Relaxed surfaces of NThTl (P4/nmm)

Miller indices refer to the conventional cell with roughly a = 4.0 Å, c = 8.5 Å. A slab's termination, or an adsorbate's site, needn't be the most stable one. Unless it was free, the lattice is the bulk crystal's, which may come from another functional.

A (101) slab (8 N, 8 Th and 8 Tl atoms), relaxed in r2SCAN:
24
Lattice="4.085 0 0 0 9.4545 0 0 0 29.2119" pbc="T T F"
N 3.064 7.078 8.123
Tl 3.064 1.585 8.32
Th 1.021 8.01 8.497
Th 3.064 5.209 9.5
N 1.021 6.238 9.92
Tl 1.021 2.269 10.606
Tl 3.064 9.337 11.324
N 3.064 5.439 11.799
Th 1.021 6.471 12.299
Th 3.064 3.531 13.207
N 1.021 4.603 13.679
Tl 1.021 0.571 14.069
Tl 3.064 7.748 15.142
N 3.064 3.716 15.533
Th 1.021 4.788 16.005
Th 3.064 1.848 16.913
N 1.021 2.88 17.413
Tl 1.021 8.437 17.887
Tl 3.064 6.05 18.605
N 3.064 2.081 19.292
Th 1.021 3.11 19.712
Th 3.064 0.309 20.714
Tl 1.021 6.734 20.891
N 1.021 1.241 21.089

A (102) slab (10 N, 10 Th and 10 Tl atoms), relaxed in r2SCAN:
30
Lattice="4.085 0 0 0 11.8089 0 0 0 28.8929" pbc="T T F"
N 3.064 11.126 7.869
Th 1.021 0.095 8.547
Tl 1.021 5.569 8.494
Th 3.064 8.924 8.523
Tl 3.064 3.157 8.764
N 1.021 9.712 9.249
N 3.064 8.334 10.74
Tl 1.021 3.036 11.36
Th 3.064 6.08 11.502
Tl 3.064 0.482 11.565
Th 1.021 9.156 11.572
N 1.021 6.921 12.251
N 3.064 5.465 13.726
Tl 1.021 0.075 14.212
Th 3.064 3.198 14.354
Th 1.021 6.289 14.539
Tl 3.064 9.412 14.681
N 1.021 4.021 15.167
N 3.064 2.566 16.642
Th 3.064 0.33 17.321
Tl 1.021 9.004 17.328
Th 1.021 3.407 17.391
Tl 3.064 6.451 17.533
N 1.021 1.152 18.153
N 3.064 11.583 19.644
Tl 1.021 6.33 20.129
Th 3.064 9.392 20.346
Th 1.021 0.562 20.37
Tl 3.064 3.917 20.399
N 1.021 10.17 21.024

A (001) slab (4 N, 4 Th and 4 Tl atoms), relaxed in r2SCAN with the first 5 atoms held:
12
Lattice="4.085 0 0 0 4.085 0 0 0 30.3573" pbc="T T F"
N 3.064 1.021 12.881
N 1.021 3.064 12.881
Th 3.064 3.064 14.021
Tl 1.021 1.021 16.336
Tl 3.064 3.064 17.951
Tl 1.021 1.021 7.804
Tl 3.064 3.064 9.443
Th 1.021 1.021 11.755
Th 1.021 1.021 20.126
N 3.064 1.021 21.369
N 1.021 3.064 21.369
Th 3.064 3.064 22.401

A (103) slab (10 N, 10 Th and 10 Tl atoms), relaxed in r2SCAN with the first 11 atoms held:
30
Lattice="4.085 0 0 0 14.9294 0 0 0 26.7815" pbc="T T F"
Th 1.021 4.682 11.742
N 1.021 2.355 11.972
Tl 3.064 7.682 12.476
Tl 1.021 10.281 12.635
N 3.064 0.678 13.139
Th 3.064 13.28 13.37
Th 1.021 1.329 14.075
N 1.021 13.931 14.305
Tl 3.064 4.328 14.809
Tl 1.021 6.927 14.968
N 3.064 12.254 15.472
Tl 3.064 14.291 7.932
Tl 1.021 2.034 8.101
N 3.064 7.451 8.607
Th 3.064 5.153 8.727
Th 1.021 8.059 9.422
N 1.021 5.758 9.623
Tl 3.064 11.175 9.904
Tl 1.021 13.662 10.454
N 3.064 4.04 10.745
Th 3.064 1.687 11.056
Th 3.064 9.895 15.664
Th 1.021 12.91 16.364
N 1.021 10.55 16.709
Tl 3.064 1.036 17.074
Tl 1.021 3.429 17.346
N 3.064 8.739 17.761
Th 3.064 6.39 17.913
Th 1.021 9.256 18.639
N 1.021 7.011 18.752

A (201) slab (12 N, 12 Th and 12 Tl atoms), relaxed in r2SCAN:
36
Lattice="4.085 0 0 0 17.5354 0 0 0 27.5378" pbc="T T F"
N 3.064 17.406 8.193
Th 1.021 0.787 8.519
Tl 3.064 12.092 8.882
N 3.064 8.294 9.5
Tl 1.021 4.215 9.624
Th 1.021 9.243 9.672
Th 3.064 15.656 9.795
N 1.021 16.713 10.068
Tl 3.064 2.259 11.061
Tl 1.021 13.003 11.104
Th 3.064 6.705 11.168
N 1.021 7.843 11.45
N 3.064 16.123 12.051
Tl 3.064 11.004 12.311
Th 1.021 17.266 12.393
Tl 1.021 3.947 12.893
N 3.064 7.307 13.449
Th 1.021 8.424 13.745
Th 3.064 14.548 13.793
N 1.021 15.665 14.089
Tl 3.064 1.49 14.645
Th 3.064 5.706 15.145
Tl 1.021 11.968 15.227
N 1.021 6.849 15.487
N 3.064 15.129 16.088
Tl 3.064 9.97 16.434
Th 1.021 16.268 16.369
Tl 1.021 3.178 16.477
N 3.064 6.259 17.47
Th 1.021 7.316 17.743
Tl 3.064 1.222 17.913
Th 3.064 13.729 17.866
N 1.021 14.679 18.038
Tl 1.021 10.88 18.656
Th 3.064 4.65 19.018
N 1.021 5.566 19.344

A (103) slab (10 N, 10 Th and 10 Tl atoms), relaxed in r2SCAN:
30
Lattice="4.085 0 0 0 14.9294 0 0 0 27.126" pbc="T T F"
Tl 1.021 2.316 8.081
N 3.064 7.588 8.45
Th 3.064 5.281 8.568
Th 1.021 8.173 9.276
N 1.021 5.872 9.477
Tl 3.064 11.191 10.05
Tl 1.021 13.764 10.197
N 3.064 4.112 10.569
Th 3.064 1.756 10.859
Th 1.021 4.761 11.583
N 1.021 2.422 11.789
Tl 3.064 7.72 12.286
Tl 1.021 10.217 12.522
N 3.064 0.67 12.948
Th 3.064 13.264 13.245
Th 1.021 1.345 13.88
N 1.021 13.939 14.178
Tl 3.064 4.392 14.604
Tl 1.021 6.889 14.84
N 3.064 12.187 15.337
Th 3.064 9.848 15.543
Th 1.021 12.853 16.267
N 1.021 10.497 16.557
Tl 3.064 0.845 16.929
Tl 1.021 3.418 17.076
N 3.064 8.737 17.649
Th 3.064 6.436 17.85
Th 1.021 9.328 18.558
N 1.021 7.021 18.676
Tl 3.064 12.293 19.045

A (100) slab (8 N, 8 Th and 8 Tl atoms), relaxed in r2SCAN:
24
Lattice="4.085 0 0 0 8.5265 0 0 0 29.9175" pbc="T T F"
N 3.064 7.89 7.806
Th 1.021 6.962 7.92
Tl 1.021 3.45 8.387
Th 3.064 0.789 9.685
N 1.021 8.183 9.79
Tl 3.064 4.957 10.206
Tl 1.021 3.165 11.836
N 3.064 8.422 11.852
Th 1.021 7.244 11.97
Th 3.064 1.099 13.882
N 1.021 8.483 13.937
Tl 3.064 5.041 14.015
Tl 1.021 3.486 15.902
N 3.064 0.044 15.981
Th 1.021 7.428 16.035
Th 3.064 1.282 17.948
N 1.021 0.105 18.065
Tl 3.064 5.361 18.082
Tl 1.021 3.57 19.712
N 3.064 0.343 20.128
Th 1.021 7.737 20.233
Tl 3.064 5.076 21.531
Th 3.064 1.565 21.998
N 1.021 0.636 22.111
